Relaxed surfaces of CuSn2As3 (Cc)

Miller indices refer to the conventional cell with roughly a = 7.2 Å, b = 12.4 Å, c = 7.2 Å, beta = 110.2°. A slab's termination, or an adsorbate's site, needn't be the most stable one. Unless it was free, the lattice is the bulk crystal's, which may come from another functional.

A (24-1) slab (30 As, 10 Cu and 20 Sn atoms), relaxed in r2SCAN+rVV10 with the first 23 atoms held:
60
Lattice="10.9892 0 0 -3.9083 11.7951 0 0 0 25.8656" pbc="T T F"
Sn 0.587 9.618 10.814
As 9.879 1.338 11.078
Sn 4.494 10.927 11.179
As 3.079 2.432 11.394
Sn 1.315 0.481 11.718
As 6.904 3.539 11.812
As -0.371 4.964 11.921
Cu 5.276 1.862 12.077
As 3.689 6.434 12.325
Cu 9.162 3.184 12.414
Sn 2.029 4.42 12.788
As 7.536 7.826 13.034
Sn 6.071 5.612 13.15
As 0.465 9.128 13.414
Sn -1.011 6.922 13.515
As 4.655 10.222 13.73
Sn 2.891 8.271 14.054
As -2.509 11.329 14.148
As 5.113 0.959 14.257
Cu 6.852 9.651 14.413
As 9.173 2.429 14.661
Cu -0.251 10.974 14.75
Sn 7.513 0.415 15.124
As 10.747 0.033 6.904
As 3.364 1.31 7.31
As 7.544 2.698 7.607
Cu -2.197 11.645 8.098
As 0.368 4.151 8.153
Sn 5.709 1.039 8.377
Sn 9.979 1.953 8.493
As 4.413 5.368 8.458
Cu 6.805 10.306 8.654
As 8.54 6.404 8.821
Sn 2.76 3.375 8.894
Sn 6.729 4.556 9.371
As 5.109 8.961 9.538
Cu -0.306 5.847 9.737
As 1.39 7.411 9.73
Cu 3.667 7.011 10.006
As -1.827 10.381 10.017
Sn 7.54 8.186 10.399
As 5.96 0.017 10.754
Sn 0.581 1.684 15.419
As 2.149 3.847 15.388
As 6.201 5.026 15.729
Sn 4.636 2.931 15.866
As -0.906 6.046 16.002
Cu 1.411 5.934 16.166
Cu 5.363 7.066 16.444
As 3.104 7.479 16.527
As 7.133 8.52 16.573
Sn 8.524 3.988 16.778
As 0.037 9.57 16.777
Sn 6.068 10.78 17.099
Sn 3.138 0.091 17.407
As 7.102 0.341 17.723
As 0.723 0.897 17.93
Sn -1.665 7.817 17.9
As 5.046 1.692 18.206
Sn 2.305 9.541 18.169
